Relaxed structures from a DFT study of Nb at the coincidence interface of Mo(110) with N-terminated TiN(111)

They can include metastable forms and reference structures, such as a clean host or a free molecule. Learned potentials proposed many of the starting structures, and made any amorphous part.

A periodic cell (Mo82N52NbTi39), relaxed in r2SCAN with the first 40 atoms held:
174
Lattice="7.2762 2.5725 0 -1.819 12.8626 0 -0.2757 -3.5504 21.373" pbc="T T T"
Ti 0.015 -1.74 17.378
Ti 2.944 -1.738 17.407
Ti 1.447 0.794 17.412
Ti 4.363 0.821 17.388
Ti 2.827 3.326 17.446
Ti 5.783 3.336 17.439
Ti 4.052 11.103 17.44
Ti -0.108 3.313 17.484
Ti 4.223 5.902 17.507
Ti -0.28 8.522 17.497
Ti 1.272 5.947 17.57
Ti 2.655 8.497 17.606
Ti 5.615 8.504 17.551
N -0.018 -0.075 18.58
N 2.939 -0.001 18.638
N 1.364 2.379 18.619
N 4.292 2.438 18.578
N 1.493 -2.5 18.743
N 5.896 0.07 18.739
N 2.763 4.922 18.721
N 5.657 4.893 18.734
N -0.099 4.889 18.769
N 4.308 7.502 18.804
N 2.532 10.395 18.79
N 5.403 10.395 18.83
N 1.118 7.726 18.938
Mo 1.327 3.854 20.045
Mo 0.167 -1.526 20.117
Mo 2.932 -1.48 20.129
Mo 4.039 3.883 20.07
Mo 5.771 6.43 20.092
Mo 2.882 6.502 20.074
Mo -0.609 1.146 20.228
Mo 2.06 1.147 20.243
Mo 4.737 1.131 20.185
Mo -0.511 8.806 20.2
Mo 3.935 11.397 20.162
Mo 0.17 6.25 20.304
Mo 4.79 8.903 20.287
Mo 2.164 9.014 20.381
Mo 1.465 3.443 1.004
Mo 4.179 3.447 1.032
Mo 6.903 3.444 1.044
Mo 5.997 6.039 0.965
Mo 0.53 6.061 1.002
Mo 3.251 6.059 0.966
Mo 2.369 8.623 1.017
Mo 5.078 8.641 1.012
Mo 2.34 0.891 1.076
Mo -0.38 8.595 1.099
Mo -1.289 11.188 1.116
Mo 1.446 11.168 1.125
Mo 4.177 11.162 1.108
Mo 3.266 13.774 1.144
Mo -0.367 4.755 3.247
Mo 2.35 4.758 3.249
Mo 0.503 2.186 3.269
Mo 3.229 2.184 3.287
Mo 5.967 2.183 3.298
Mo 5.06 4.757 3.26
Mo 1.467 7.318 3.276
Mo 4.191 7.324 3.255
Mo 0.536 9.882 3.318
Mo 3.273 9.883 3.304
Mo 6.007 9.884 3.293
Mo -0.399 12.463 3.304
Mo 2.336 12.463 3.32
Mo 5.072 12.456 3.329
Mo 2.334 0.887 5.496
Mo 1.434 3.476 5.476
Mo 4.161 3.473 5.481
Mo 6.879 3.467 5.485
Mo 0.536 6.037 5.494
Mo 3.266 6.039 5.497
Mo 5.989 6.044 5.488
Mo -0.382 8.597 5.519
Mo 2.353 8.599 5.507
Mo 5.085 8.605 5.498
Mo -1.309 11.163 5.508
Mo 1.425 11.16 5.511
Mo 4.156 11.166 5.522
Mo 3.238 13.736 5.511
Mo 1.349 -0.47 7.677
Mo 5.922 2.148 7.707
Mo 0.533 2.199 7.705
Mo 3.212 2.159 7.689
Mo -0.313 4.796 7.711
Mo 2.414 4.802 7.708
Mo 5.119 4.786 7.731
Mo 1.494 7.334 7.742
Mo 4.233 7.354 7.727
Mo -1.256 7.314 7.758
Mo 0.502 9.85 7.769
Mo 3.263 9.868 7.765
Mo 2.255 12.425 7.756
Mo 5.007 12.418 7.765
Nb 1.601 0.782 10.035
Mo 4.608 0.799 10.037
Mo -0.211 8.449 10.04
Mo 2.674 8.441 10.044
Mo 5.576 8.438 10.049
Mo -1.611 11.038 10.024
Mo 1.295 11.031 10.019
Mo 4.185 11.032 10.036
Mo -0.147 3.329 10.065
Mo 2.873 3.337 10.05
Mo 5.847 3.313 10.069
Mo 1.227 5.875 10.061
Mo 4.175 5.879 10.066
N 0.086 -0.051 11.291
N 3.051 -0.058 11.289
N 1.387 2.541 11.314
N 4.359 2.543 11.307
N 5.683 5.1 11.331
N -0.196 10.189 11.317
N 2.707 10.174 11.33
N 5.609 10.168 11.341
N 4.167 12.767 11.312
N -0.211 5.068 11.355
N 2.73 5.091 11.351
N 1.232 7.605 11.352
N 4.143 7.616 11.354
Ti 1.529 -0.932 12.531
Ti -0.05 1.671 12.545
Ti 2.911 1.675 12.549
Ti 5.869 1.662 12.503
Ti 2.638 11.929 12.524
Ti 1.326 4.215 12.575
Ti 4.27 4.246 12.58
Ti -0.196 6.768 12.621
Ti 2.727 6.784 12.621
Ti 5.659 6.788 12.609
Ti -1.699 9.332 12.571
Ti 1.232 9.336 12.595
Ti 4.154 9.341 12.607
N 0.067 -1.797 13.734
N 1.461 0.782 13.723
N 4.407 0.781 13.721
N 5.784 3.357 13.733
N -0.115 3.362 13.783
N 2.83 3.365 13.762
N 1.277 5.927 13.814
N 4.214 5.934 13.806
N -0.231 8.482 13.8
N 2.693 8.486 13.818
N 5.62 8.495 13.82
N 1.187 11.061 13.755
N 4.116 11.054 13.778
Ti 0.009 -0.077 14.976
Ti 2.95 -0.089 14.986
Ti 5.878 -0.091 14.996
Ti 1.384 2.481 14.984
Ti 4.339 2.492 14.981
Ti 2.767 5.051 15.033
Ti 5.715 5.053 15.006
Ti -0.282 10.199 15.021
Ti 2.656 10.197 15.047
Ti -0.169 5.052 15.07
Ti 1.24 7.631 15.103
Ti 4.168 7.63 15.091
Ti 5.596 10.199 15.078
N 1.484 -0.926 16.185
N 4.421 -0.925 16.215
N -0.064 1.632 16.209
N 2.883 1.639 16.181
N 5.824 1.646 16.174
N 4.271 4.202 16.238
N -1.739 9.357 16.249
N 1.32 4.205 16.283
N -0.207 6.769 16.342
N 2.723 6.771 16.343
N 5.662 6.769 16.307
N 1.205 9.35 16.303
N 4.125 9.342 16.337

A periodic cell (Mo82N52NbTi39), relaxed in r2SCAN with the first 40 atoms held:
174
Lattice="7.2762 2.5725 0 -1.819 12.8626 0 -0.2757 -3.5504 21.373" pbc="T T T"
Ti 0.015 -1.74 17.378
Ti 2.944 -1.738 17.407
Ti 1.447 0.794 17.412
Ti 4.363 0.821 17.388
Ti 2.827 3.326 17.446
Ti 5.783 3.336 17.439
Ti 4.052 11.103 17.44
Ti -0.108 3.313 17.484
Ti 4.223 5.902 17.507
Ti -0.28 8.522 17.497
Ti 1.272 5.947 17.57
Ti 2.655 8.497 17.606
Ti 5.615 8.504 17.551
N -0.018 -0.075 18.58
N 2.939 -0.001 18.638
N 1.364 2.379 18.619
N 4.292 2.438 18.578
N 1.493 -2.5 18.743
N 5.896 0.07 18.739
N 2.763 4.922 18.721
N 5.657 4.893 18.734
N -0.099 4.889 18.769
N 4.308 7.502 18.804
N 2.532 10.395 18.79
N 5.403 10.395 18.83
N 1.118 7.726 18.938
Mo 1.327 3.854 20.045
Mo 0.167 -1.526 20.117
Mo 2.932 -1.48 20.129
Mo 4.039 3.883 20.07
Mo 5.771 6.43 20.092
Mo 2.882 6.502 20.074
Mo -0.609 1.146 20.228
Mo 2.06 1.147 20.243
Mo 4.737 1.131 20.185
Mo -0.511 8.806 20.2
Mo 3.935 11.397 20.162
Mo 0.17 6.25 20.304
Mo 4.79 8.903 20.287
Mo 2.164 9.014 20.381
Mo 1.467 3.442 1.004
Mo 4.18 3.446 1.031
Mo 6.904 3.443 1.045
Mo 5.998 6.038 0.965
Mo 0.531 6.06 1.002
Mo 3.253 6.058 0.967
Mo 2.37 8.621 1.016
Mo 5.08 8.641 1.013
Mo 2.34 0.888 1.076
Mo -0.378 8.595 1.101
Mo -1.288 11.186 1.116
Mo 1.447 11.167 1.125
Mo 4.178 11.161 1.107
Mo 3.268 13.774 1.145
Mo -0.364 4.753 3.248
Mo 2.352 4.756 3.247
Mo 0.506 2.186 3.27
Mo 3.23 2.182 3.287
Mo 5.969 2.182 3.297
Mo 5.065 4.754 3.263
Mo 1.47 7.317 3.278
Mo 4.193 7.322 3.255
Mo 0.537 9.878 3.316
Mo 3.275 9.883 3.305
Mo 6.01 9.88 3.292
Mo -0.396 12.463 3.306
Mo 2.338 12.461 3.321
Mo 5.077 12.456 3.331
Mo 2.33 0.885 5.495
Mo 1.438 3.475 5.477
Mo 4.163 3.476 5.473
Mo 6.889 3.462 5.498
Mo 0.543 6.033 5.495
Mo 3.269 6.038 5.498
Mo 5.994 6.04 5.492
Mo -0.377 8.596 5.52
Mo 2.358 8.597 5.506
Mo 5.09 8.603 5.498
Mo -1.305 11.159 5.512
Mo 1.427 11.162 5.518
Mo 4.164 11.159 5.516
Mo 3.244 13.738 5.501
Mo 1.356 -0.442 7.729
Mo 5.917 2.144 7.695
Mo 0.55 2.197 7.722
Mo 3.223 2.162 7.684
Mo -0.304 4.793 7.713
Mo 2.421 4.793 7.716
Mo 5.132 4.793 7.724
Mo 1.497 7.332 7.741
Mo 4.238 7.349 7.726
Mo 2.265 12.395 7.709
Mo -1.25 7.309 7.758
Mo 0.499 9.851 7.768
Mo 3.271 9.859 7.766
Mo 5.014 12.423 7.764
Nb 4.559 0.792 10.026
Mo -0.212 8.449 10.042
Mo 2.672 8.44 10.043
Mo 5.573 8.436 10.048
Mo 1.282 11.028 10.027
Mo 4.176 11.018 10.029
Mo -1.566 11.076 10.012
Mo 1.57 0.767 10.062
Mo -0.151 3.308 10.063
Mo 2.833 3.32 10.063
Mo 5.889 3.349 10.057
Mo 1.225 5.871 10.057
Mo 4.167 5.884 10.068
N 3.045 -0.068 11.294
N 0.071 -0.049 11.296
N 1.367 2.545 11.316
N 4.369 2.544 11.295
N 2.727 5.082 11.348
N 5.676 5.109 11.34
N -0.199 10.182 11.328
N 2.702 10.171 11.329
N 5.606 10.167 11.341
N 4.167 12.787 11.3
N -0.214 5.06 11.351
N 1.232 7.601 11.35
N 4.14 7.618 11.354
Ti 1.538 -0.918 12.508
Ti 2.898 1.671 12.528
Ti 5.859 1.66 12.537
Ti 2.645 11.915 12.539
Ti -0.057 1.68 12.557
Ti 1.318 4.234 12.593
Ti 4.268 4.222 12.557
Ti -0.2 6.771 12.616
Ti 2.728 6.778 12.619
Ti 5.653 6.79 12.614
Ti -1.714 9.347 12.552
Ti 1.227 9.333 12.598
Ti 4.153 9.337 12.608
N 0.07 -1.798 13.734
N 1.456 0.783 13.72
N 4.402 0.783 13.721
N 5.78 3.362 13.737
N -0.119 3.364 13.787
N 2.829 3.36 13.757
N 1.273 5.931 13.816
N 4.211 5.93 13.804
N -0.233 8.482 13.799
N 2.691 8.484 13.816
N 5.618 8.495 13.82
N 1.179 11.059 13.755
N 4.114 11.055 13.777
Ti 0.007 -0.08 14.975
Ti 2.951 -0.086 14.981
Ti 5.877 -0.093 15.003
Ti 1.383 2.48 14.984
Ti 4.337 2.496 14.983
Ti 2.765 5.052 15.033
Ti 5.712 5.051 15.004
Ti -0.285 10.198 15.022
Ti 2.654 10.196 15.049
Ti -0.172 5.051 15.07
Ti 1.243 7.623 15.104
Ti 4.165 7.636 15.097
Ti 5.591 10.202 15.069
N 1.485 -0.925 16.183
N 4.418 -0.926 16.216
N -0.065 1.631 16.208
N 2.881 1.639 16.181
N 5.823 1.646 16.175
N 4.269 4.202 16.239
N -1.74 9.357 16.249
N 1.319 4.204 16.283
N -0.21 6.77 16.34
N 2.724 6.771 16.344
N 5.661 6.769 16.307
N 1.204 9.348 16.301
N 4.125 9.344 16.339

A periodic cell (Mo82N52NbTi39), relaxed in r2SCAN with the first 40 atoms held:
174
Lattice="7.2762 2.5725 0 -1.819 12.8626 0 -0.2757 -3.5504 21.373" pbc="T T T"
Ti 0.015 -1.74 17.378
Ti 2.944 -1.738 17.407
Ti 1.447 0.794 17.412
Ti 4.363 0.821 17.388
Ti 2.827 3.326 17.446
Ti 5.783 3.336 17.439
Ti 4.052 11.103 17.44
Ti -0.108 3.313 17.484
Ti 4.223 5.902 17.507
Ti -0.28 8.522 17.497
Ti 1.272 5.947 17.57
Ti 2.655 8.497 17.606
Ti 5.615 8.504 17.551
N -0.018 -0.075 18.58
N 2.939 -0.001 18.638
N 1.364 2.379 18.619
N 4.292 2.438 18.578
N 1.493 -2.5 18.743
N 5.896 0.07 18.739
N 2.763 4.922 18.721
N 5.657 4.893 18.734
N -0.099 4.889 18.769
N 4.308 7.502 18.804
N 2.532 10.395 18.79
N 5.403 10.395 18.83
N 1.118 7.726 18.938
Mo 1.327 3.854 20.045
Mo 0.167 -1.526 20.117
Mo 2.932 -1.48 20.129
Mo 4.039 3.883 20.07
Mo 5.771 6.43 20.092
Mo 2.882 6.502 20.074
Mo -0.609 1.146 20.228
Mo 2.06 1.147 20.243
Mo 4.737 1.131 20.185
Mo -0.511 8.806 20.2
Mo 3.935 11.397 20.162
Mo 0.17 6.25 20.304
Mo 4.79 8.903 20.287
Mo 2.164 9.014 20.381
Mo 1.465 3.443 1.004
Mo 4.178 3.447 1.032
Mo 6.902 3.445 1.044
Mo 5.996 6.039 0.965
Mo 0.528 6.061 1.002
Mo 3.25 6.06 0.966
Mo 2.367 8.623 1.017
Mo 5.077 8.642 1.012
Mo 2.338 0.89 1.075
Mo -0.381 8.596 1.101
Mo -1.289 11.187 1.117
Mo 1.445 11.169 1.125
Mo 4.175 11.162 1.106
Mo 3.266 13.775 1.144
Mo -0.367 4.755 3.248
Mo 2.347 4.758 3.246
Mo 0.503 2.186 3.271
Mo 3.228 2.184 3.288
Mo 5.965 2.183 3.295
Mo 5.059 4.757 3.259
Mo 1.466 7.32 3.277
Mo 4.189 7.324 3.254
Mo 0.535 9.881 3.318
Mo 3.271 9.885 3.306
Mo 6.005 9.884 3.292
Mo -0.4 12.465 3.303
Mo 2.331 12.461 3.318
Mo 5.073 12.459 3.332
Mo 2.329 0.883 5.508
Mo 1.435 3.474 5.482
Mo 4.153 3.477 5.468
Mo 6.888 3.467 5.484
Mo 0.536 6.036 5.494
Mo 3.262 6.042 5.495
Mo 5.987 6.043 5.487
Mo -0.384 8.598 5.521
Mo 2.351 8.6 5.507
Mo 5.082 8.607 5.497
Mo -1.306 11.161 5.503
Mo 1.416 11.164 5.519
Mo 4.155 11.165 5.518
Mo 3.236 13.737 5.505
Mo 5.91 2.112 7.646
Mo 1.338 -0.432 7.739
Mo 0.529 2.191 7.718
Mo 3.233 2.17 7.706
Mo -0.314 4.801 7.704
Mo 2.407 4.795 7.719
Mo 5.122 4.796 7.701
Mo 1.493 7.338 7.742
Mo 4.23 7.355 7.724
Mo -1.256 7.314 7.757
Mo 0.496 9.858 7.769
Mo 3.259 9.87 7.766
Mo 2.259 12.414 7.751
Mo 5.012 12.417 7.763
Mo 4.554 0.747 10.038
Nb 5.871 3.345 10.043
Mo 2.674 8.443 10.045
Mo -0.215 8.451 10.041
Mo -1.594 11.045 10.014
Mo 4.184 11.034 10.033
Mo 1.302 11.053 10.029
Mo 1.627 0.778 10.071
Mo -0.125 3.333 10.053
Mo 2.831 3.306 10.062
Mo 1.229 5.874 10.058
Mo 4.164 5.901 10.065
Mo 5.578 8.441 10.051
N 3.05 -0.077 11.307
N 0.079 -0.045 11.291
N 1.371 2.545 11.325
N 4.37 2.534 11.3
N 2.729 5.081 11.343
N 5.694 5.1 11.334
N -0.193 10.19 11.319
N 2.707 10.175 11.33
N 5.607 10.172 11.342
N 4.17 12.779 11.298
N -0.21 5.072 11.357
N 1.232 7.605 11.351
N 4.144 7.625 11.357
Ti 1.521 -0.918 12.51
Ti 2.914 1.678 12.518
Ti 5.859 1.65 12.529
Ti 2.651 11.916 12.542
Ti -0.043 1.675 12.571
Ti 1.321 4.236 12.596
Ti 4.273 4.235 12.563
Ti -0.199 6.773 12.621
Ti 2.73 6.78 12.614
Ti 5.661 6.775 12.596
Ti -1.697 9.337 12.568
Ti 1.23 9.34 12.595
Ti 4.155 9.338 12.611
N 0.073 -1.796 13.734
N 1.463 0.78 13.723
N 4.403 0.782 13.722
N 5.784 3.356 13.736
N -0.117 3.367 13.788
N 2.832 3.36 13.757
N 1.277 5.932 13.816
N 4.214 5.931 13.802
N -0.231 8.484 13.801
N 2.693 8.485 13.816
N 5.62 8.493 13.818
N 1.187 11.059 13.756
N 4.115 11.054 13.779
Ti 0.007 -0.08 14.981
Ti 2.95 -0.086 14.979
Ti 5.88 -0.091 14.998
Ti 1.383 2.478 14.984
Ti 4.339 2.495 14.982
Ti 2.767 5.053 15.034
Ti 5.714 5.052 15.004
Ti -0.282 10.199 15.022
Ti -0.169 5.05 15.07
Ti 1.241 7.627 15.098
Ti 4.168 7.632 15.092
Ti 2.66 10.193 15.057
Ti 5.591 10.204 15.074
N 1.486 -0.925 16.184
N 4.42 -0.925 16.214
N -0.064 1.632 16.209
N 2.883 1.64 16.181
N 5.822 1.645 16.176
N 4.27 4.202 16.238
N 1.321 4.205 16.283
N -0.209 6.77 16.34
N 2.723 6.772 16.343
N 5.662 6.769 16.308
N 1.205 9.348 16.302
N 4.128 9.341 16.339
N -1.739 9.358 16.251

A periodic cell (Mo82N52NbTi39), relaxed in r2SCAN with the first 40 atoms held:
174
Lattice="7.2762 2.5725 0 -1.819 12.8626 0 -0.2757 -3.5504 21.373" pbc="T T T"
Ti 0.015 -1.74 17.378
Ti 2.944 -1.738 17.407
Ti 1.447 0.794 17.412
Ti 4.363 0.821 17.388
Ti 2.827 3.326 17.446
Ti 5.783 3.336 17.439
Ti 4.052 11.103 17.44
Ti -0.108 3.313 17.484
Ti 4.223 5.902 17.507
Ti -0.28 8.522 17.497
Ti 1.272 5.947 17.57
Ti 2.655 8.497 17.606
Ti 5.615 8.504 17.551
N -0.018 -0.075 18.58
N 2.939 -0.001 18.638
N 1.364 2.379 18.619
N 4.292 2.438 18.578
N 1.493 -2.5 18.743
N 5.896 0.07 18.739
N 2.763 4.922 18.721
N 5.657 4.893 18.734
N -0.099 4.889 18.769
N 4.308 7.502 18.804
N 2.532 10.395 18.79
N 5.403 10.395 18.83
N 1.118 7.726 18.938
Mo 1.327 3.854 20.045
Mo 0.167 -1.526 20.117
Mo 2.932 -1.48 20.129
Mo 4.039 3.883 20.07
Mo 5.771 6.43 20.092
Mo 2.882 6.502 20.074
Mo -0.609 1.146 20.228
Mo 2.06 1.147 20.243
Mo 4.737 1.131 20.185
Mo -0.511 8.806 20.2
Mo 3.935 11.397 20.162
Mo 0.17 6.25 20.304
Mo 4.79 8.903 20.287
Mo 2.164 9.014 20.381
Mo 1.469 3.444 1.004
Mo 4.183 3.447 1.032
Mo 6.907 3.445 1.044
Mo 6.002 6.038 0.967
Mo 0.534 6.061 1.002
Mo 3.255 6.059 0.966
Mo 2.373 8.623 1.018
Mo 5.082 8.641 1.012
Mo 2.343 0.89 1.077
Mo -0.376 8.595 1.1
Mo -1.285 11.188 1.117
Mo 1.449 11.167 1.124
Mo 4.181 11.163 1.107
Mo 3.27 13.774 1.145
Mo -0.358 4.754 3.248
Mo 2.357 4.759 3.248
Mo 0.513 2.185 3.274
Mo 3.236 2.187 3.286
Mo 5.974 2.184 3.297
Mo 5.069 4.757 3.26
Mo 1.475 7.317 3.276
Mo 4.199 7.324 3.255
Mo 0.543 9.882 3.317
Mo 3.279 9.883 3.302
Mo 6.014 9.884 3.293
Mo -0.391 12.465 3.304
Mo 2.343 12.463 3.322
Mo 5.083 12.458 3.331
Mo 2.343 0.884 5.509
Mo 1.447 3.476 5.481
Mo 4.171 3.478 5.473
Mo 6.894 3.471 5.489
Mo 0.55 6.036 5.495
Mo 3.279 6.039 5.498
Mo 6.001 6.043 5.492
Mo -0.368 8.594 5.517
Mo 2.366 8.6 5.505
Mo 5.096 8.605 5.497
Mo -1.298 11.165 5.504
Mo 1.433 11.161 5.517
Mo 4.17 11.168 5.524
Mo 3.245 13.741 5.5
Mo 1.368 -0.433 7.715
Mo 5.932 2.148 7.689
Mo 0.559 2.208 7.721
Mo 3.249 2.172 7.694
Mo -0.297 4.793 7.711
Mo 2.432 4.798 7.715
Mo 5.142 4.787 7.733
Mo 1.506 7.332 7.74
Mo 4.244 7.351 7.724
Mo 2.272 12.42 7.749
Mo 5.016 12.407 7.731
Mo -1.239 7.306 7.76
Mo 0.51 9.857 7.764
Mo 3.271 9.864 7.763
Mo 4.536 0.782 10.039
Mo -0.218 8.438 10.036
Mo 2.673 8.441 10.044
Mo 5.568 8.434 10.046
Mo 4.168 11.014 10.034
Nb -1.616 11.076 10.023
Mo 1.322 11.058 10.016
Mo 1.62 0.795 10.051
Mo -0.156 3.316 10.065
Mo 2.83 3.298 10.059
Mo 5.842 3.322 10.073
Mo 1.221 5.869 10.056
Mo 4.168 5.88 10.064
N 3.038 -0.068 11.296
N 0.079 -0.037 11.29
N 1.359 2.55 11.322
N 4.348 2.546 11.3
N 2.725 5.074 11.343
N 5.674 5.1 11.336
N 1.232 7.599 11.349
N -0.196 10.196 11.321
N 2.703 10.168 11.338
N 5.603 10.164 11.339
N 4.156 12.777 11.305
N -0.218 5.063 11.351
N 4.139 7.615 11.354
Ti 1.523 -0.921 12.537
Ti -0.061 1.657 12.537
Ti 2.893 1.678 12.531
Ti 5.844 1.657 12.524
Ti 2.654 11.929 12.524
Ti 1.312 4.233 12.595
Ti 4.259 4.247 12.578
Ti -0.2 6.768 12.618
Ti 2.724 6.781 12.615
Ti 5.654 6.786 12.611
Ti -1.702 9.335 12.562
Ti 1.215 9.348 12.58
Ti 4.15 9.336 12.612
N 0.064 -1.796 13.734
N 1.454 0.788 13.724
N 4.396 0.783 13.721
N 5.779 3.359 13.734
N -0.121 3.361 13.784
N 2.825 3.361 13.76
N 1.272 5.93 13.816
N 4.208 5.934 13.807
N -0.234 8.483 13.797
N 2.689 8.485 13.815
N 5.617 8.493 13.819
N 1.182 11.059 13.755
N 4.109 11.055 13.777
Ti 0.006 -0.076 14.978
Ti 2.95 -0.089 14.982
Ti 5.878 -0.092 14.998
Ti 1.38 2.48 14.984
Ti 4.336 2.494 14.982
Ti 2.761 5.052 15.033
Ti 5.71 5.052 15.004
Ti -0.287 10.197 15.026
Ti -0.175 5.056 15.074
Ti 1.239 7.626 15.096
Ti 4.168 7.626 15.095
Ti 2.651 10.194 15.051
Ti 5.589 10.201 15.072
N 1.484 -0.925 16.184
N 4.419 -0.926 16.214
N -0.066 1.632 16.21
N 2.88 1.639 16.181
N 5.821 1.646 16.175
N 4.268 4.202 16.238
N 1.318 4.205 16.283
N -0.21 6.772 16.342
N 2.721 6.772 16.343
N 5.662 6.769 16.309
N 1.202 9.347 16.301
N 4.124 9.341 16.336
N -1.742 9.356 16.25

A periodic cell (Mo82N52NbTi39), relaxed in r2SCAN with the first 40 atoms held:
174
Lattice="7.2762 2.5725 0 -1.819 12.8626 0 -0.2757 -3.5504 21.373" pbc="T T T"
Ti 0.015 -1.74 17.378
Ti 2.944 -1.738 17.407
Ti 1.447 0.794 17.412
Ti 4.363 0.821 17.388
Ti 2.827 3.326 17.446
Ti 5.783 3.336 17.439
Ti 4.052 11.103 17.44
Ti -0.108 3.313 17.484
Ti 4.223 5.902 17.507
Ti -0.28 8.522 17.497
Ti 1.272 5.947 17.57
Ti 2.655 8.497 17.606
Ti 5.615 8.504 17.551
N -0.018 -0.075 18.58
N 2.939 -0.001 18.638
N 1.364 2.379 18.619
N 4.292 2.438 18.578
N 1.493 -2.5 18.743
N 5.896 0.07 18.739
N 2.763 4.922 18.721
N 5.657 4.893 18.734
N -0.099 4.889 18.769
N 4.308 7.502 18.804
N 2.532 10.395 18.79
N 5.403 10.395 18.83
N 1.118 7.726 18.938
Mo 1.327 3.854 20.045
Mo 0.167 -1.526 20.117
Mo 2.932 -1.48 20.129
Mo 4.039 3.883 20.07
Mo 5.771 6.43 20.092
Mo 2.882 6.502 20.074
Mo -0.609 1.146 20.228
Mo 2.06 1.147 20.243
Mo 4.737 1.131 20.185
Mo -0.511 8.806 20.2
Mo 3.935 11.397 20.162
Mo 0.17 6.25 20.304
Mo 4.79 8.903 20.287
Mo 2.164 9.014 20.381
Mo 1.473 3.443 1.005
Mo 4.186 3.447 1.031
Mo 6.911 3.443 1.045
Mo 6.005 6.037 0.966
Mo 0.538 6.059 1.002
Mo 3.259 6.058 0.966
Mo 2.377 8.621 1.017
Mo 5.087 8.641 1.013
Mo 2.347 0.89 1.076
Mo -0.371 8.595 1.099
Mo -1.281 11.187 1.116
Mo 1.454 11.167 1.125
Mo 4.185 11.162 1.106
Mo 3.274 13.773 1.145
Mo -0.35 4.754 3.248
Mo 2.366 4.758 3.248
Mo 0.52 2.187 3.27
Mo 3.245 2.184 3.29
Mo 5.982 2.186 3.294
Mo 5.076 4.757 3.261
Mo 1.482 7.319 3.278
Mo 4.206 7.322 3.256
Mo 0.552 9.882 3.317
Mo 3.287 9.884 3.303
Mo 6.021 9.882 3.289
Mo -0.383 12.465 3.304
Mo 2.35 12.464 3.321
Mo 5.089 12.458 3.333
Mo 2.351 0.892 5.501
Mo 1.457 3.476 5.481
Mo 4.184 3.476 5.475
Mo 6.905 3.47 5.487
Mo 0.561 6.037 5.494
Mo 3.289 6.04 5.498
Mo 6.014 6.042 5.494
Mo -0.357 8.601 5.525
Mo 2.377 8.596 5.504
Mo 5.109 8.606 5.494
Mo -1.292 11.167 5.502
Mo 1.443 11.164 5.51
Mo 4.181 11.162 5.518
Mo 3.259 13.735 5.514
Mo 1.383 -0.437 7.712
Mo 0.576 2.2 7.731
Mo 3.256 2.177 7.696
Mo 5.96 2.156 7.694
Mo -0.286 4.794 7.71
Mo 2.443 4.795 7.713
Mo 5.158 4.793 7.731
Mo 1.521 7.325 7.745
Mo 4.257 7.35 7.723
Mo 0.513 9.845 7.741
Mo 2.295 12.429 7.732
Mo -1.235 7.308 7.756
Mo 3.288 9.866 7.757
Mo 5.031 12.422 7.761
Mo 4.593 0.814 10.031
Mo -0.223 8.431 10.04
Mo 2.67 8.429 10.039
Mo 5.571 8.435 10.046
Mo 4.201 11.041 10.027
Mo -1.628 11.067 10.019
Nb 1.281 11.066 10.032
Mo 1.571 0.768 10.07
Mo -0.159 3.316 10.061
Mo 2.819 3.307 10.061
Mo 5.839 3.298 10.063
Mo 1.214 5.865 10.055
Mo 4.162 5.878 10.063
N 3.047 -0.052 11.295
N 0.06 -0.039 11.291
N 1.354 2.543 11.32
N 4.339 2.552 11.305
N 2.72 5.076 11.345
N 5.672 5.09 11.331
N 1.228 7.594 11.348
N -0.209 10.19 11.324
N 2.707 10.179 11.337
N 5.606 10.161 11.347
N 4.156 12.778 11.302
N -0.219 5.059 11.353
N 4.141 7.611 11.353
Ti 1.509 -0.921 12.53
Ti 2.89 1.657 12.514
Ti 5.844 1.66 12.518
Ti 2.638 11.924 12.548
Ti -0.069 1.683 12.559
Ti 1.314 4.231 12.595
Ti 4.255 4.244 12.581
Ti -0.203 6.766 12.623
Ti 2.723 6.778 12.616
Ti 5.65 6.787 12.608
Ti -1.695 9.346 12.554
Ti 1.227 9.338 12.587
Ti 4.139 9.348 12.594
N 0.059 -1.796 13.734
N 1.452 0.786 13.721
N 4.395 0.788 13.723
N 5.775 3.358 13.736
N -0.125 3.364 13.788
N 2.823 3.358 13.759
N 1.271 5.929 13.816
N 4.207 5.933 13.806
N -0.238 8.483 13.797
N 2.688 8.485 13.814
N 5.615 8.494 13.819
N 1.176 11.061 13.755
N 4.11 11.054 13.777
Ti 0.004 -0.078 14.977
Ti 2.949 -0.085 14.984
Ti 5.878 -0.093 14.999
Ti 1.379 2.479 14.982
Ti 4.334 2.495 14.982
Ti 2.76 5.057 15.037
Ti 5.706 5.053 15.006
Ti -0.284 10.198 15.023
Ti -0.172 5.046 15.072
Ti 1.236 7.625 15.099
Ti 4.165 7.629 15.089
Ti 2.65 10.193 15.054
Ti 5.586 10.2 15.074
N 1.483 -0.925 16.183
N 4.419 -0.925 16.214
N -0.067 1.632 16.209
N 2.879 1.64 16.182
N 5.82 1.646 16.175
N 4.266 4.202 16.239
N -1.741 9.357 16.249
N 1.319 4.205 16.285
N -0.211 6.769 16.34
N 2.721 6.774 16.344
N 5.659 6.77 16.308
N 1.202 9.347 16.302
N 4.123 9.341 16.337
